Crystal record: Zn4SiIBr3 (P-43m)

Zn4SiIBr3 was modelled from Ca4SiBr4 (P-43m; itself a randomly generated crystal) by replacing 25% of the Br by I in an ordered pattern, then replacing Ca by Zn.

How was it computed?
We optimised the atoms and lattice with plane-wave LDA in Quantum ESPRESSO, keeping the symmetry. For comparison we relaxed it with the machine-learned potential PET-OMat-S.

Computing times, on virtual CPUs of a shared server
Method | k-points | One run
LDA (Quantum ESPRESSO) | 5×5×5 | 3 min on 2 CPUs
rSCAN (VASP) | 5×5×5 | not given
PET-OMat-S | n/a | under 1 s on 1 CPU
One run is the wall time to compute the 9-atom cell from scratch, at fixed geometry with those k-points, plus any analysis of its bands, orbitals and charges, which differs between methods.

A machine-learned potential finds that this structure, once disturbed, distorts and gains at least 386 meV per atom. The formation energy's elemental references include the Br2 molecule and the I2 molecule.

Where are the atoms?
data_Zn4SiIBr3
_symmetry_space_group_name_H-M 'P-43m'
_symmetry_Int_Tables_number 215
_cell_length_a 6.243
_cell_length_b 6.243
_cell_length_c 6.243
_cell_angle_alpha 90
_cell_angle_beta 90
_cell_angle_gamma 90
loop_
_atom_site_label
_atom_site_fract_x
_atom_site_fract_y
_atom_site_fract_z
Si1 0.5 0.5 0.5
Zn1 0.2709 0.2709 0.7291
I1 0 0 0
Br1 0 0 0.5

Zn has 3 Br at 2.79, 1 I at 2.93 and 1 Si at 2.48 Å.

What is known of its stability?
At 0 K, PET-OMat-S finds it unstable, with imaginary vibration at the zone centre (down to 124i cm⁻¹).

What does the calculation predict?
Property | LDA | PET-OMat-S
Formation energy (eV/atom) | −0.137 | −0.127
Volume per atom (Å³) | 27.04 | 30.09

It has no band gap in LDA.